Relaxed structures: P21/c Pt5Se4(001) on Fm-3m YH2(111)

4 cells of Pt5Se4(001) on 10 of YH2(111), with [100] along [1-21]; the film is strained by −1.0% and −3.7% in the plane and +2.6% along its normal. The learned potential PET-MAD placed the film on the substrate, for up to three pairs of terminations. DFT then relaxed up to 6 Å on each side of the interface, with the rest of the substrate held and the rest of the film rigid, and the same atoms of each slab alone.

The interface (80 H, 60 Pt, 48 Se and 40 Y atoms), relaxed in r2SCAN+rVV10:
228
Lattice="0 6.3584 0 -18.3551 0 0 0 0 40.32" pbc="T T F"
H -14.691 2.123 6.641
H -11.02 2.123 6.641
H -7.349 2.123 6.641
H -3.678 2.123 6.641
H -0.007 2.123 6.641
H -16.527 5.302 6.641
H -12.856 5.302 6.641
H -9.185 5.302 6.641
H -5.514 5.302 6.641
H -1.843 5.302 6.641
Y -16.528 3.175 7.57
Y -12.857 3.175 7.57
Y -9.186 3.175 7.57
Y -5.515 3.175 7.57
Y -1.844 3.175 7.57
Y -14.693 6.354 7.57
Y -11.022 6.354 7.57
Y -7.351 6.354 7.57
Y -3.68 6.354 7.57
Y -0.009 6.354 7.57
H -16.534 1.056 8.251
H -12.863 1.056 8.251
H -9.192 1.056 8.251
H -5.521 1.056 8.251
H -1.85 1.056 8.251
H -14.698 4.236 8.251
H -11.027 4.236 8.251
H -7.356 4.236 8.251
H -3.685 4.236 8.251
H -0.014 4.236 8.251
H -16.528 3.178 9.765
H -12.857 3.178 9.765
H -9.186 3.178 9.765
H -5.515 3.178 9.765
H -1.844 3.178 9.765
H -14.693 6.357 9.765
H -11.022 6.357 9.765
H -7.351 6.357 9.765
H -3.68 6.357 9.765
H -0.009 6.357 9.765
Y -16.528 1.057 10.537
Y -12.857 1.057 10.537
Y -9.186 1.057 10.537
Y -5.515 1.057 10.537
Y -1.844 1.057 10.537
Y -14.693 4.236 10.537
Y -11.022 4.236 10.537
Y -7.351 4.236 10.537
Y -3.68 4.236 10.537
Y -0.009 4.236 10.537
H -14.692 2.118 11.281
H -11.021 2.118 11.281
H -7.35 2.118 11.281
H -3.679 2.118 11.281
H -0.008 2.118 11.281
H -16.528 5.298 11.281
H -12.856 5.298 11.281
H -9.185 5.298 11.281
H -5.514 5.298 11.281
H -1.843 5.298 11.281
H -16.506 1.06 12.799
H -12.844 1.078 12.824
H -9.2 1.059 12.821
H -5.532 1.054 12.782
H -1.834 1.05 12.78
H -18.344 4.231 12.791
H -7.368 4.243 12.766
H -3.678 4.227 12.754
H -14.672 4.251 12.81
H -11.03 4.26 12.81
Y -18.352 2.089 13.476
Y -14.686 2.112 13.499
Y -7.355 2.123 13.471
Y -3.675 2.106 13.466
Y -11.021 2.163 13.522
Y -16.527 5.326 13.508
Y -12.834 5.339 13.545
Y -9.207 5.296 13.521
Y -5.496 5.289 13.462
Y -1.849 5.291 13.478
H -5.502 3.143 14.182
H -1.826 3.156 14.203
H -3.675 6.348 14.245
H -7.358 0.023 14.265
H -16.532 3.183 14.266
H -12.866 3.193 14.34
H -0.015 6.345 14.314
H -14.674 0.014 14.406
H -11.001 0.072 14.437
H -9.199 3.162 14.36
H -7.343 4.246 15.497
H -3.679 2.035 15.703
H -0.008 2.031 15.711
H -5.45 5.264 15.682
H -1.842 5.25 15.695
H -14.73 2.035 15.755
H -7.318 2.04 15.756
H -11.021 2.301 15.82
H -9.278 5.327 15.828
H -16.586 5.37 15.755
H -12.746 5.398 15.855
H -14.71 4.288 15.956
H -9.119 1.12 16.387
Y -5.506 3.133 16.39
Y -1.842 3.109 16.422
Y -16.556 3.159 16.501
Y -3.666 6.214 16.516
Y -7.293 6.264 16.483
Y -12.936 3.237 16.587
Y -9.052 3.254 16.641
H -0.031 4.2 16.611
H -5.492 0.971 16.708
H -12.848 1.143 16.695
Y -0.056 6.293 16.696
Y -14.715 0.028 16.77
Y -10.962 0.174 16.762
H -1.904 0.99 16.844
H -16.579 1.06 16.937
H -3.67 4.112 16.98
H -10.921 4.407 17.14
Pt -6.923 4.268 18.739
Pt -11.511 4.22 18.785
Se -14.63 2.416 18.875
Pt -16.008 4.418 18.857
Pt -2.275 4.401 18.939
Se -10.177 2.229 19.003
Se -0.81 2.456 19.032
Se -5.45 2.405 19.097
Se -12.967 6.114 19.205
Se -8.358 6.158 19.151
Se -17.48 6.224 19.349
Se -3.727 6.259 19.33
Pt -12.955 3.223 20.717
Pt -8.436 3.188 20.7
Pt -17.528 3.258 20.744
Pt -11.497 1.02 20.816
Pt -15.995 1.092 20.837
Pt -6.885 1.057 20.776
Pt -2.237 1.114 20.832
Pt -3.829 3.239 20.778
Pt -9.95 5.28 20.817
Pt -5.381 5.295 20.833
Pt -14.515 5.287 20.914
Pt -0.737 5.314 20.898
Se -9.801 1.921 22.349
Se -11.594 4.416 22.337
Se -7.057 4.4 22.304
Se -5.209 1.941 22.36
Se -14.319 1.967 22.365
Se -0.558 1.983 22.375
Se -16.193 4.428 22.395
Se -2.435 4.434 22.388
Pt -17.548 0.035 22.746
Pt -12.951 0.013 22.748
Pt -8.396 0.008 22.703
Pt -3.804 0.03 22.719
Pt -15.265 3.192 24.431
Pt -10.676 3.192 24.431
Pt -6.088 3.192 24.431
Pt -1.499 3.192 24.431
Se -16.648 1.251 24.749
Se -12.059 1.251 24.749
Se -7.47 1.251 24.749
Se -2.881 1.251 24.749
Se -13.877 5.116 24.814
Se -9.289 5.116 24.814
Se -4.7 5.116 24.814
Se -0.111 5.116 24.814
Pt -18.335 2.135 26.332
Pt -13.746 2.135 26.332
Pt -9.158 2.135 26.332
Pt -4.569 2.135 26.332
Pt -16.797 4.24 26.372
Pt -12.208 4.24 26.372
Pt -7.619 4.24 26.372
Pt -3.031 4.24 26.372
Pt -15.266 6.346 26.399
Pt -10.677 6.346 26.399
Pt -6.089 6.346 26.399
Pt -1.5 6.346 26.399
Se -15.129 3.365 27.925
Se -10.541 3.365 27.925
Se -5.952 3.365 27.925
Se -1.363 3.365 27.925
Se -16.952 0.876 27.983
Se -12.363 0.876 27.983
Se -7.774 0.876 27.983
Se -3.185 0.876 27.983
Pt -18.337 5.295 28.306
Pt -13.748 5.295 28.306
Pt -9.159 5.295 28.306
Pt -4.57 5.295 28.306
Pt -16.044 2.102 30.036
Pt -11.455 2.102 30.036
Pt -6.867 2.102 30.036
Pt -2.278 2.102 30.036
Se -14.625 0.199 30.374
Se -10.036 0.199 30.374
Se -5.447 0.199 30.374
Se -0.859 0.199 30.374
Se -17.421 4.053 30.38
Se -12.832 4.053 30.38
Se -8.243 4.053 30.38
Se -3.655 4.053 30.38
Pt -14.552 3.134 31.921
Pt -9.963 3.134 31.921
Pt -5.374 3.134 31.921
Pt -0.785 3.134 31.921
Pt -17.545 1.063 31.986
Pt -12.957 1.063 31.986
Pt -8.368 1.063 31.986
Pt -3.779 1.063 31.986
Pt -15.978 5.309 31.967
Pt -11.389 5.309 31.967
Pt -6.801 5.309 31.967
Pt -2.212 5.309 31.967
Se -16.143 2.288 33.583
Se -11.554 2.288 33.583
Se -6.966 2.288 33.583
Se -2.377 2.288 33.583
Pt -17.558 4.223 33.691
Pt -12.969 4.223 33.691
Pt -8.38 4.223 33.691
Pt -3.791 4.223 33.691
Se -14.367 6.156 33.666
Se -9.779 6.156 33.666
Se -5.19 6.156 33.666
Se -0.601 6.156 33.666

The strained slab of P21/c Pt5Se4(001) alone (60 Pt and 48 Se atoms), relaxed in r2SCAN+rVV10:
108
Lattice="0 6.3584 0 -18.3551 0 0 0 0 28" pbc="T T F"
Se -14.62 2.349 6.717
Se -10.032 2.349 6.717
Se -5.443 2.349 6.717
Se -0.854 2.349 6.717
Pt -16.035 4.262 6.664
Pt -11.447 4.262 6.664
Pt -6.858 4.262 6.664
Pt -2.269 4.262 6.664
Se -17.447 6.186 6.83
Se -12.859 6.186 6.83
Se -8.27 6.186 6.83
Se -3.681 6.186 6.83
Pt -16.032 1.069 8.402
Pt -11.443 1.069 8.402
Pt -6.854 1.069 8.402
Pt -2.265 1.07 8.402
Pt -17.589 3.191 8.415
Pt -13 3.19 8.415
Pt -8.411 3.19 8.415
Pt -3.822 3.191 8.415
Pt -14.464 5.335 8.461
Pt -9.875 5.335 8.461
Pt -5.287 5.335 8.461
Pt -0.698 5.335 8.461
Se -14.356 1.94 9.992
Se -9.767 1.94 9.992
Se -5.178 1.94 9.992
Se -0.589 1.94 9.992
Se -16.164 4.442 10
Se -11.575 4.442 10
Se -6.987 4.442 10
Se -2.398 4.442 10
Pt -17.533 0.034 10.341
Pt -12.944 0.034 10.341
Pt -8.355 0.034 10.341
Pt -3.767 0.034 10.341
Pt -15.246 3.2 12.064
Pt -10.657 3.2 12.064
Pt -6.069 3.2 12.064
Pt -1.48 3.2 12.064
Se -16.629 1.258 12.382
Se -12.04 1.258 12.382
Se -7.451 1.258 12.382
Se -2.862 1.258 12.382
Se -13.858 5.124 12.447
Se -9.269 5.124 12.447
Se -4.681 5.124 12.447
Se -0.092 5.124 12.447
Pt -18.316 2.143 13.965
Pt -13.727 2.143 13.965
Pt -9.139 2.143 13.965
Pt -4.55 2.143 13.965
Pt -16.778 4.247 14.005
Pt -12.189 4.247 14.005
Pt -7.6 4.247 14.005
Pt -3.012 4.247 14.005
Pt -15.247 6.354 14.032
Pt -10.658 6.354 14.032
Pt -6.07 6.354 14.032
Pt -1.481 6.354 14.032
Se -16.933 0.883 15.616
Se -12.344 0.883 15.616
Se -7.755 0.883 15.616
Se -3.166 0.883 15.616
Se -15.11 3.373 15.558
Se -10.522 3.373 15.558
Se -5.933 3.373 15.558
Se -1.344 3.373 15.558
Pt -18.317 5.303 15.939
Pt -13.729 5.303 15.939
Pt -9.14 5.303 15.939
Pt -4.551 5.303 15.939
Pt -16.025 2.11 17.669
Pt -11.436 2.11 17.669
Pt -6.847 2.11 17.669
Pt -2.259 2.11 17.669
Se -14.606 0.207 18.007
Se -10.017 0.207 18.007
Se -5.428 0.207 18.007
Se -0.84 0.207 18.007
Se -17.402 4.06 18.013
Se -12.813 4.06 18.013
Se -8.224 4.06 18.013
Se -3.636 4.06 18.013
Pt -17.526 1.071 19.619
Pt -12.938 1.071 19.619
Pt -8.349 1.071 19.619
Pt -3.76 1.071 19.619
Pt -14.532 3.142 19.554
Pt -9.944 3.142 19.554
Pt -5.355 3.142 19.554
Pt -0.766 3.142 19.554
Pt -15.959 5.316 19.6
Pt -11.37 5.316 19.6
Pt -6.782 5.316 19.6
Pt -2.193 5.316 19.6
Se -16.124 2.296 21.216
Se -11.535 2.296 21.216
Se -6.946 2.296 21.216
Se -2.358 2.296 21.216
Pt -17.538 4.23 21.323
Pt -12.95 4.23 21.323
Pt -8.361 4.23 21.323
Pt -3.772 4.23 21.323
Se -14.348 6.163 21.298
Se -9.759 6.163 21.298
Se -5.171 6.163 21.298
Se -0.582 6.163 21.298
